Relaxed surfaces of CuLiZnTe2 (P-4m2)

Miller indices refer to the conventional cell with roughly a = 4.3 Å, c = 12.6 Å. A slab's termination, or an adsorbate's site, needn't be the most stable one. Unless it was free, the lattice is the bulk crystal's, which may come from another functional.

A (114) slab (10 Cu, 10 Li, 20 Te and 10 Zn atoms), relaxed in r2SCAN:
50
Lattice="6.128 0 0 0 17.5002 0 0 0 23.1231" pbc="T T F"
Te 0.106 0.141 6.999
Te 6.039 4.529 7.077
Li 1.487 6.754 7.113
Te 6.006 8.952 7.066
Li 1.591 11.018 7.055
Te 0.029 13.302 7.078
Zn 5.013 2.247 7.786
Cu 4.937 6.715 7.761
Zn 5.004 15.516 7.767
Cu 4.967 11.2 7.857
Zn 1.457 0.147 9.265
Te 2.931 2.386 9.343
Cu 1.376 4.579 9.273
Li 4.555 8.928 9.336
Cu 1.332 9.044 9.327
Zn 1.418 13.341 9.319
Li 4.493 4.63 9.368
Te 2.937 6.804 9.375
Te 2.961 11.155 9.432
Te 3 15.494 9.397
Te 6.065 0.211 11.511
Cu 4.501 2.356 11.479
Li 1.425 6.777 11.526
Zn 4.542 15.509 11.541
Li 1.425 2.473 11.597
Te 6.015 4.625 11.562
Cu 4.501 6.895 11.644
Te 6.065 9.04 11.612
Zn 4.542 11.242 11.582
Te 6.099 13.375 11.562
Te 2.937 2.446 13.748
Te 3 11.256 13.726
Te 2.961 15.596 13.691
Cu 1.332 0.206 13.796
Li 4.555 0.323 13.787
Li 4.493 4.62 13.755
Cu 1.376 4.671 13.85
Te 2.931 6.864 13.78
Zn 1.418 13.41 13.804
Zn 1.457 9.103 13.859
Zn 5.013 7.004 15.337
Cu 4.967 15.55 15.266
Cu 4.937 2.535 15.362
Zn 5.004 11.235 15.356
Li 1.487 2.496 16.01
Te 6.039 4.722 16.046
Te 0.029 13.449 16.045
Te 6.006 0.299 16.057
Te 0.106 9.11 16.124
Li 1.591 15.732 16.068

A (100) slab (6 Cu, 6 Li, 12 Te and 6 Zn atoms), relaxed in r2SCAN with the first 10 atoms held:
30
Lattice="4.3331 0 0 0 12.4919 0 0 0 25.0928" pbc="T T F"
Te 0 0 11.463
Cu 2.167 1.643 11.463
Te 0 6.246 11.463
Zn 2.167 7.756 11.463
Li 2.167 10.974 11.463
Li 0 1.517 13.63
Te 2.167 3.163 13.63
Zn 0 4.736 13.63
Te 2.167 9.329 13.63
Cu 0 10.849 13.63
Te 0 0.061 6.98
Te 0 6.115 6.983
Li 2.167 11.026 7.125
Cu 2.167 1.24 7.682
Zn 2.167 7.276 7.768
Cu 0 10.951 9.138
Zn 0 4.762 9.24
Li 0 1.489 9.268
Te 2.167 3.177 9.34
Te 2.167 9.384 9.279
Te 0 0.043 15.799
Cu 2.167 1.669 15.835
Te 0 6.287 15.756
Zn 2.167 7.878 15.943
Li 2.167 10.933 15.864
Zn 0 4.26 17.29
Cu 0 10.429 17.362
Li 0 1.247 18.143
Te 2.167 3.072 18.148
Te 2.167 9.337 18.072

A (101) slab (6 Cu, 6 Li, 12 Te and 6 Zn atoms), relaxed in r2SCAN with the first 10 atoms held:
30
Lattice="4.3331 0 0 0 13.2221 0 0 0 26.003" pbc="T T F"
Te 0 4.481 11.224
Zn 2.167 5.908 11.719
Li 0 12.526 11.721
Te 2.167 0.858 12.26
Zn 0 2.344 12.776
Li 2.167 8.948 12.773
Te 0 10.382 13.271
Cu 2.167 11.934 13.809
Te 2.167 6.684 14.281
Cu 0 8.119 14.779
Te 0 5.817 6.959
Li 0 0.803 7.628
Te 2.167 2.282 8.13
Zn 2.167 6.659 8.057
Zn 0 3.777 8.657
Li 2.167 10.427 8.767
Te 0 11.836 9.138
Cu 2.167 0.197 9.709
Te 2.167 8.144 10.192
Cu 0 9.592 10.65
Te 0 3.15 15.262
Li 0 10.922 15.806
Zn 2.167 4.551 16.002
Zn 0 0.769 16.101
Te 2.167 12.591 16.479
Li 2.167 7.373 16.933
Cu 2.167 10.155 17.254
Te 0 8.906 17.527
Cu 0 6.387 18.174
Te 2.167 5.144 18.485
